Relaxed structures: I4/m Ta4N5(100) on Im-3m W(110)

3 cells of Ta4N5(100) on 13 of W(110), with [01-1] along [1-1-5]; the film is strained by +3.4% and +1.3% in the plane and −1.3% along its normal. The learned potential PET-MAD placed the film on the substrate, for up to three pairs of terminations. DFT then relaxed up to 6 Å on each side of the interface, with the rest of the substrate held and the rest of the film rigid, and the same atoms of each slab alone.

The interface (60 N, 48 Ta and 78 W atoms), relaxed in r2SCAN+rVV10:
186
Lattice="-6.3832 -5.1584 0 8.2069 -7.7376 0 0 0 40.32" pbc="T T F"
W 2.737 -11.604 7.309
W -0.911 -9.024 7.309
W 1.825 -9.024 7.309
W 4.56 -9.024 7.309
W -4.559 -6.445 7.309
W -1.823 -6.445 7.309
W 0.913 -6.445 7.309
W 3.648 -6.445 7.309
W 6.384 -6.445 7.309
W -2.735 -3.866 7.309
W 0.001 -3.866 7.309
W 2.737 -3.866 7.309
W -0.911 -1.287 7.309
W 0.913 -10.315 9.46
W 3.649 -10.315 9.46
W -2.734 -7.736 9.46
W 0.001 -7.736 9.46
W 2.737 -7.736 9.46
W 5.473 -7.736 9.46
W -6.382 -5.157 9.46
W -3.646 -5.157 9.46
W -0.911 -5.157 9.46
W 1.825 -5.157 9.46
W 4.561 -5.157 9.46
W -1.823 -2.578 9.46
W 0.913 -2.578 9.46
W 2.736 -11.606 11.688
W -0.912 -9.027 11.688
W 1.824 -9.027 11.688
W 4.559 -9.027 11.688
W -4.559 -6.448 11.688
W -1.824 -6.448 11.688
W 0.912 -6.448 11.688
W 3.647 -6.448 11.688
W 6.383 -6.448 11.688
W -2.736 -3.869 11.688
W 0 -3.869 11.688
W 2.736 -3.869 11.688
W -0.912 -1.29 11.688
W 0.913 -10.306 13.93
W 3.639 -10.317 13.925
W -2.732 -7.744 13.921
W 0.013 -7.737 13.947
W 2.731 -7.73 13.935
W 5.466 -7.735 13.912
W -6.379 -5.154 13.914
W -3.645 -5.172 13.918
W -0.902 -5.16 13.929
W 1.824 -5.162 13.94
W 4.563 -5.154 13.935
W -1.82 -2.585 13.908
W 0.923 -2.592 13.926
W 2.748 -11.607 16.144
W 4.54 -9.047 16.132
W -4.575 -6.454 16.145
W -1.801 -6.444 16.137
W 6.395 -6.431 16.14
W -2.759 -3.881 16.14
W -0.893 -1.298 16.096
W -0.906 -9.003 16.182
W 1.828 -9.022 16.213
W 0.931 -6.445 16.232
W 3.664 -6.436 16.169
W 0.014 -3.87 16.169
W 2.738 -3.902 16.193
W 5.478 -7.824 18.196
W -1.785 -2.584 18.24
W 0.997 -10.368 18.346
W -2.771 -7.638 18.269
W -6.355 -5.183 18.341
W -0.984 -5.228 18.35
W 2.755 -7.649 18.443
W -3.724 -5.129 18.367
W 0.873 -2.596 18.413
W 1.741 -5.113 18.502
W 4.611 -5.148 18.462
W 3.684 -10.279 18.554
W 0.123 -7.797 18.592
N 5.18 -9.412 20.015
N -2.486 -6.013 20.035
N 4.425 -5.108 20.473
Ta -2.594 -3.824 20.519
Ta -2.056 -8.22 20.638
Ta 4.92 -7.125 20.621
Ta -0.923 -1.392 20.739
N -0.115 -7.809 20.791
Ta 2.49 -11.801 20.974
Ta -0.451 -5.622 21.038
Ta 0.135 -10.029 21.074
Ta 1.906 -7.676 21.121
N 6.853 -6.983 21.138
N -0.776 -3.517 21.243
N 1.634 -5.488 21.648
Ta 1.146 -3.316 21.558
N 2.227 -9.72 21.661
N 1.007 -1.101 21.7
N -3.822 -3.903 22.224
Ta 4.43 -9.484 22.304
N 3.771 -7.38 22.327
Ta -3.22 -6.02 22.254
Ta 3.77 -5.212 22.429
N 3.199 -3.06 22.355
N 6.386 -9.2 22.881
N -0.578 -10.064 23.034
N -1.212 -5.846 22.989
N 1.87 -11.952 23.604
N 1.256 -7.705 23.602
N 0.652 -3.364 23.621
Ta 0.048 -1.16 23.648
Ta 1.418 -9.853 23.72
Ta 0.79 -5.632 23.709
N 3.502 -9.598 24.269
N -4.131 -6.146 24.276
N 2.809 -5.265 24.362
Ta -4.336 -4.049 24.428
Ta 2.627 -3.063 24.446
Ta 3.242 -7.415 24.451
Ta 5.605 -9.306 24.84
Ta -2.017 -5.876 24.87
Ta 4.965 -5.076 24.915
N 5.399 -7.191 25.046
N -2.214 -3.706 25.033
N -1.614 -8.038 25.065
Ta 1.13 -12.052 25.657
N 0.625 -9.931 25.721
Ta 0.522 -7.753 25.657
N 0.017 -5.633 25.721
Ta -0.086 -3.455 25.657
N -0.591 -1.334 25.721
N 3.108 -11.827 26.354
N 2.501 -7.528 26.354
N 1.893 -3.23 26.354
N 4.992 -9.413 26.991
Ta -2.512 -8.159 27.046
Ta 4.479 -7.299 27.046
N -2.607 -5.974 26.991
N 4.384 -5.114 26.991
Ta -3.12 -3.86 27.046
N -0.355 -7.869 27.664
N 6.636 -7.009 27.664
N -0.963 -3.57 27.664
Ta 0.069 -10.012 27.813
Ta -0.539 -5.713 27.813
Ta -1.147 -1.415 27.813
Ta 2.354 -11.916 28.292
N 2.167 -9.752 28.312
Ta 1.746 -7.617 28.292
N 1.56 -5.453 28.312
Ta 1.138 -3.318 28.292
N 0.952 -1.155 28.312
Ta 4.179 -9.499 28.974
Ta -3.419 -6.06 28.974
Ta 3.572 -5.201 28.974
N 3.743 -7.367 29.101
N -3.856 -3.928 29.101
N 3.135 -3.068 29.101
N -0.764 -10.122 29.72
N 6.227 -9.262 29.72
N -1.372 -5.823 29.72
N 1.734 -11.99 30.421
Ta 1.284 -9.861 30.391
N 1.126 -7.691 30.421
Ta 0.676 -5.563 30.391
N 0.519 -3.392 30.421
Ta 0.068 -1.264 30.391
N 3.419 -9.598 31.076
N -4.18 -6.159 31.076
N 2.811 -5.3 31.076
Ta 5.545 -9.343 31.513
Ta 3.159 -7.451 31.503
Ta -2.054 -5.904 31.513
Ta 4.937 -5.044 31.513
Ta -4.44 -4.012 31.503
Ta 2.551 -3.153 31.503
N -1.81 -8.069 31.992
N 5.181 -7.209 31.992
N -2.418 -3.77 31.992
Ta 0.313 -7.785 32.247
Ta 7.304 -6.926 32.247
Ta -0.295 -3.487 32.247
N 0.441 -9.965 32.385
N -0.167 -5.666 32.385
N -0.775 -1.367 32.385
N 2.697 -11.858 33.023
N 2.089 -7.559 33.023
N 1.481 -3.26 33.023

The strained slab of I4/m Ta4N5(100) alone (60 N and 48 Ta atoms), relaxed in r2SCAN+rVV10:
108
Lattice="-6.3832 -5.1584 0 8.2069 -7.7376 0 0 0 25.92" pbc="T T F"
N 5.395 -9.67 6.562
N -2.204 -6.231 6.562
N 4.787 -5.372 6.562
Ta -1.869 -8.361 6.87
Ta 5.122 -7.501 6.87
Ta -2.477 -4.062 6.87
N 0.11 -8.124 7.147
N 7.101 -7.264 7.147
N -0.499 -3.825 7.147
Ta 0.316 -10.288 7.527
Ta -0.292 -5.99 7.527
Ta -0.9 -1.691 7.527
N 2.495 -10.021 7.885
N 1.887 -5.722 7.885
N 1.279 -1.423 7.885
Ta 2.554 -12.204 8.016
Ta 1.946 -7.906 8.016
Ta 1.338 -3.607 8.016
Ta 4.604 -9.757 8.595
N -2.835 -8.483 8.605
N 4.156 -7.623 8.605
Ta -2.995 -6.318 8.595
Ta 3.996 -5.458 8.595
N -3.443 -4.184 8.605
N -0.356 -10.37 9.344
N -0.964 -6.072 9.344
N -1.571 -1.773 9.344
N 2.116 -12.248 9.971
N 1.508 -7.95 9.971
N 0.9 -3.651 9.971
Ta 1.719 -10.115 10.06
Ta 1.111 -5.816 10.06
Ta 0.503 -1.517 10.06
N 3.705 -9.864 10.659
N -3.893 -6.425 10.659
N 3.098 -5.565 10.659
Ta 3.577 -7.692 10.754
Ta -4.022 -4.253 10.754
Ta 2.969 -3.394 10.754
Ta 5.787 -9.619 11.229
Ta -1.812 -6.18 11.229
Ta 5.179 -5.32 11.229
N -1.307 -8.303 11.364
N 5.684 -7.443 11.364
N -1.914 -4.004 11.364
Ta 1.404 -12.326 11.978
N 0.899 -10.206 12.042
Ta 0.796 -8.028 11.978
N 0.291 -5.907 12.042
Ta 0.188 -3.729 11.978
N -0.317 -1.609 12.042
N 2.775 -7.803 12.675
N -4.824 -4.364 12.675
N 2.167 -3.504 12.675
N 5.266 -9.688 13.312
N -2.333 -6.249 13.312
N 4.658 -5.389 13.312
Ta -2.238 -8.434 13.367
Ta 4.753 -7.574 13.367
Ta -2.846 -4.135 13.367
N -0.081 -8.143 13.985
N 6.91 -7.283 13.985
N -0.689 -3.845 13.985
Ta 0.343 -10.286 14.134
Ta -0.265 -5.988 14.134
Ta -0.873 -1.689 14.134
Ta 2.628 -12.19 14.613
N 2.442 -10.027 14.633
Ta 2.02 -7.891 14.613
N 1.834 -5.728 14.633
Ta 1.412 -3.593 14.613
N 1.226 -1.429 14.633
Ta 4.454 -9.774 15.295
Ta -3.145 -6.335 15.295
Ta 3.846 -5.475 15.295
N 4.018 -7.641 15.422
N -3.581 -4.202 15.422
N 3.41 -3.343 15.422
N -0.49 -10.396 16.041
N -1.098 -6.098 16.041
N -1.706 -1.799 16.041
N 2.009 -12.264 16.742
Ta 1.558 -10.136 16.712
N 1.401 -7.965 16.742
Ta 0.95 -5.837 16.712
N 0.793 -3.667 16.742
Ta 0.342 -1.539 16.712
N 3.693 -9.873 17.396
N -3.906 -6.434 17.396
N 3.085 -5.574 17.396
Ta 5.819 -9.618 17.834
Ta 3.433 -7.726 17.824
Ta -1.78 -6.179 17.834
Ta 5.211 -5.319 17.834
Ta -4.166 -4.287 17.824
Ta 2.825 -3.427 17.824
N -1.536 -8.343 18.313
N 5.455 -7.484 18.313
N -2.144 -4.045 18.313
Ta 0.587 -8.06 18.568
Ta 7.578 -7.2 18.568
Ta -0.021 -3.761 18.568
N 0.715 -10.239 18.706
N 0.107 -5.941 18.706
N -0.5 -1.642 18.706
N 2.364 -7.833 19.344
N -5.236 -4.394 19.344
N 1.756 -3.535 19.344

The interface (60 N, 48 Ta and 78 W atoms), relaxed in r2SCAN+rVV10:
186
Lattice="-6.3832 -5.1584 0 8.2069 -7.7376 0 0 0 38.4" pbc="T T F"
W 2.737 -11.604 6.513
W -0.911 -9.024 6.513
W 1.825 -9.024 6.513
W 4.56 -9.024 6.513
W -4.559 -6.445 6.513
W -1.823 -6.445 6.513
W 0.913 -6.445 6.513
W 3.648 -6.445 6.513
W 6.384 -6.445 6.513
W -2.735 -3.866 6.513
W 0.001 -3.866 6.513
W 2.737 -3.866 6.513
W -0.911 -1.287 6.513
W 0.913 -10.315 8.664
W 3.649 -10.315 8.664
W -2.734 -7.736 8.664
W 0.001 -7.736 8.664
W 2.737 -7.736 8.664
W 5.473 -7.736 8.664
W -6.382 -5.157 8.664
W -3.646 -5.157 8.664
W -0.911 -5.157 8.664
W 1.825 -5.157 8.664
W 4.561 -5.157 8.664
W -1.823 -2.578 8.664
W 0.913 -2.578 8.664
W 2.736 -11.606 10.892
W -0.912 -9.027 10.892
W 1.824 -9.027 10.892
W 4.559 -9.027 10.892
W -4.559 -6.448 10.892
W -1.824 -6.448 10.892
W 0.912 -6.448 10.892
W 3.647 -6.448 10.892
W 6.383 -6.448 10.892
W -2.736 -3.869 10.892
W 0 -3.869 10.892
W 2.736 -3.869 10.892
W -0.912 -1.29 10.892
W 0.914 -10.323 13.129
W 3.65 -10.319 13.135
W -2.734 -7.741 13.113
W 0.004 -7.737 13.127
W 2.734 -7.744 13.129
W 5.467 -7.739 13.136
W 8.199 -7.737 13.133
W -3.644 -5.157 13.134
W 1.82 -5.163 13.135
W 4.56 -5.166 13.125
W -0.906 -5.149 13.126
W -1.823 -2.577 13.14
W 0.911 -2.576 13.12
W -0.904 -9.031 15.327
W -4.551 -6.421 15.34
W -1.789 -6.411 15.326
W 2.716 -3.864 15.343
W 2.727 -11.641 15.387
W 1.798 -9.042 15.383
W 4.583 -9.035 15.362
W 0.929 -6.448 15.408
W 3.623 -6.444 15.364
W 6.375 -6.443 15.386
W -2.742 -3.85 15.409
W 0.006 -3.849 15.37
W -0.911 -1.308 15.366
W -2.603 -7.672 17.335
W 2.758 -7.834 17.546
W 5.48 -7.742 17.501
W 4.532 -5.155 17.548
W 0.856 -2.522 17.516
W 0.801 -10.299 17.613
W 3.564 -10.339 17.55
W 8.127 -7.744 17.648
W -0.902 -5.078 17.552
W 0.064 -7.718 17.728
W -3.572 -5.263 17.722
W 1.86 -5.154 17.759
W -1.9 -2.563 17.765
N 2.147 -11.287 18.926
N 1.519 -6.89 19.004
N 0.769 -3.967 18.966
N 3.642 -8.99 19.555
N 3.287 -4.779 19.61
N -3.912 -5.45 19.697
Ta 2.774 -2.747 19.699
Ta 3.632 -6.846 19.873
Ta -4.014 -3.326 19.941
Ta -0.992 -9.538 20.056
N -2.047 -3.111 20.082
N -1.594 -7.548 20.326
Ta -1.843 -5.571 20.269
Ta 5.764 -8.681 20.364
N 5.508 -6.554 20.47
Ta -0.077 -2.998 20.489
Ta 1.11 -11.562 20.69
Ta 0.481 -7.229 20.765
N -0.318 -0.8 20.985
N 0.932 -9.377 21.053
N 0.145 -5.124 21.091
Ta 3.012 -9.083 21.632
N 1.853 -2.718 21.598
N 3.087 -11.306 21.695
N 2.531 -6.973 21.671
Ta -4.567 -5.717 21.654
Ta 2.528 -4.811 21.763
N 4.49 -4.553 22.243
N 5.052 -8.884 22.323
N -2.568 -5.423 22.274
N 0.553 -11.628 22.927
N -0.06 -7.322 22.925
N -0.687 -3.02 22.88
Ta -0.031 -9.525 23.023
Ta 7.046 -8.653 23.028
Ta -0.666 -5.159 23.024
N 2.151 -9.194 23.63
N -5.481 -5.82 23.64
Ta 1.928 -6.981 23.747
N 1.471 -4.943 23.684
Ta 1.328 -2.858 23.719
Ta 2.539 -11.345 23.761
Ta 4.266 -9.025 24.2
Ta -3.392 -5.489 24.215
Ta 3.641 -4.653 24.201
N -2.957 -7.675 24.375
N 4.034 -6.816 24.375
N -3.565 -3.377 24.375
Ta -0.81 -7.388 24.991
Ta 6.181 -6.528 24.991
Ta -1.418 -3.089 24.991
N -0.707 -9.566 25.056
N 6.284 -8.706 25.056
N -1.315 -5.267 25.056
N 1.776 -11.461 25.689
N 1.169 -7.163 25.689
N 0.561 -2.864 25.689
N 3.66 -9.047 26.326
N -3.939 -5.609 26.326
N 3.052 -4.749 26.326
Ta 3.755 -11.232 26.381
Ta 3.147 -6.934 26.381
Ta 2.539 -2.635 26.381
N -1.71 -7.508 26.984
N 5.281 -6.648 26.984
N -2.318 -3.209 26.984
Ta -1.267 -9.642 27.15
Ta 5.724 -8.782 27.15
Ta -1.875 -5.343 27.15
Ta 0.982 -11.552 27.618
Ta 0.374 -7.254 27.618
Ta -0.234 -2.955 27.618
N 0.818 -9.386 27.702
N 0.21 -5.087 27.702
N -0.398 -0.789 27.702
Ta 2.862 -9.125 28.335
Ta -4.737 -5.686 28.335
Ta 2.254 -4.826 28.335
N 3.068 -11.29 28.388
N 2.461 -6.992 28.388
N 1.853 -2.693 28.388
N 4.941 -8.883 29.04
N -2.658 -5.444 29.04
N 4.333 -4.584 29.04
N -0.294 -7.309 29.746
N 6.697 -6.449 29.746
N -0.902 -3.01 29.746
Ta 0.031 -9.455 29.811
Ta 7.022 -8.596 29.811
Ta -0.577 -5.157 29.811
Ta 2.545 -11.378 30.321
Ta 1.937 -7.079 30.321
Ta 1.329 -2.781 30.321
N 2.071 -9.246 30.532
N -5.528 -5.807 30.532
N 1.463 -4.947 30.532
Ta 4.183 -8.97 30.824
Ta -3.416 -5.531 30.824
Ta 3.575 -4.672 30.824
N -3.196 -7.69 31.226
N 3.796 -6.831 31.226
N -3.803 -3.392 31.226
Ta -1.231 -7.43 31.51
Ta 5.761 -6.571 31.51
Ta -1.839 -3.132 31.51
N -0.886 -9.577 31.793
N 6.105 -8.717 31.793
N -1.494 -5.278 31.793

The strained slab of I4/m Ta4N5(100) alone (60 N and 48 Ta atoms), relaxed in r2SCAN+rVV10:
108
Lattice="-6.3832 -5.1584 0 8.2069 -7.7376 0 0 0 25.92" pbc="T T F"
N 2.472 -11.317 6.645
N 1.864 -7.019 6.645
N 1.256 -2.72 6.645
N 4.177 -8.913 7.177
N -3.422 -5.474 7.177
N 3.569 -4.614 7.177
Ta -3.331 -7.651 7.328
Ta 3.66 -6.791 7.328
Ta -3.939 -3.352 7.328
N -1.202 -7.373 7.705
N 5.79 -6.514 7.705
N -1.809 -3.075 7.705
Ta -0.966 -9.54 8.08
Ta 6.026 -8.681 8.08
Ta -1.573 -5.242 8.08
Ta 1.437 -11.422 8.184
Ta 0.829 -7.124 8.184
Ta 0.221 -2.825 8.184
N 1.167 -9.274 8.567
N 0.559 -4.976 8.567
N -0.049 -0.677 8.567
N 3.496 -11.18 9.18
Ta 3.32 -9.015 9.224
N 2.888 -6.882 9.18
Ta -4.279 -5.576 9.224
Ta 2.712 -4.716 9.224
N 2.28 -2.583 9.18
N -1.58 -9.616 9.889
N 5.412 -8.756 9.889
N -2.187 -5.317 9.889
N 0.914 -11.5 10.485
N 0.306 -7.202 10.485
N -0.302 -2.903 10.485
Ta 0.538 -9.362 10.672
Ta -0.07 -5.064 10.672
Ta -0.678 -0.765 10.672
Ta 2.907 -11.245 11.296
N 2.46 -9.113 11.303
Ta 2.299 -6.946 11.296
N -5.139 -5.674 11.303
N 1.852 -4.814 11.303
Ta 1.691 -2.648 11.296
Ta 4.541 -8.866 11.753
Ta -3.058 -5.427 11.753
Ta 3.933 -4.567 11.753
N -2.59 -7.561 11.932
N 4.401 -6.701 11.932
N -3.198 -3.262 11.932
Ta -0.443 -7.273 12.549
Ta 6.548 -6.414 12.549
Ta -1.051 -2.975 12.549
N -0.34 -9.451 12.613
N 6.651 -8.591 12.613
N -0.948 -5.153 12.613
N 2.143 -11.347 13.246
N 1.536 -7.048 13.246
N 0.928 -2.75 13.246
N 4.027 -8.933 13.883
Ta -3.477 -7.679 13.938
Ta 3.514 -6.819 13.938
N -3.572 -5.494 13.883
N 3.419 -4.634 13.883
Ta -4.085 -3.38 13.938
N -1.343 -7.394 14.541
N 5.648 -6.534 14.541
N -1.951 -3.095 14.541
Ta -0.9 -9.528 14.707
Ta 6.091 -8.668 14.707
Ta -1.508 -5.229 14.707
Ta 1.349 -11.438 15.175
Ta 0.741 -7.139 15.175
Ta 0.133 -2.841 15.175
N 1.185 -9.272 15.259
N 0.577 -4.973 15.259
N -0.031 -0.674 15.259
N 3.435 -11.176 15.945
Ta 3.229 -9.01 15.892
N 2.828 -6.877 15.945
Ta -4.37 -5.571 15.892
Ta 2.621 -4.712 15.892
N 2.22 -2.579 15.945
N 5.308 -8.768 16.597
N -2.291 -5.329 16.597
N 4.7 -4.47 16.597
N 0.68 -11.493 17.303
N 0.073 -7.194 17.303
N -0.535 -2.896 17.303
Ta 0.398 -9.341 17.368
Ta -0.21 -5.042 17.368
Ta -0.818 -0.744 17.368
Ta 2.912 -11.264 17.878
Ta 2.304 -6.965 17.878
Ta 1.696 -2.666 17.878
N 2.438 -9.131 18.09
N -5.161 -5.692 18.09
N 1.83 -4.833 18.09
Ta 4.551 -8.856 18.381
Ta -3.049 -5.417 18.381
Ta 3.942 -4.557 18.381
N -2.829 -7.576 18.783
N 4.163 -6.716 18.783
N -3.436 -3.277 18.783
Ta -0.864 -7.316 19.067
Ta 6.127 -6.456 19.067
Ta -1.472 -3.017 19.067
N -0.519 -9.463 19.35
N 6.472 -8.603 19.35
N -1.127 -5.164 19.35
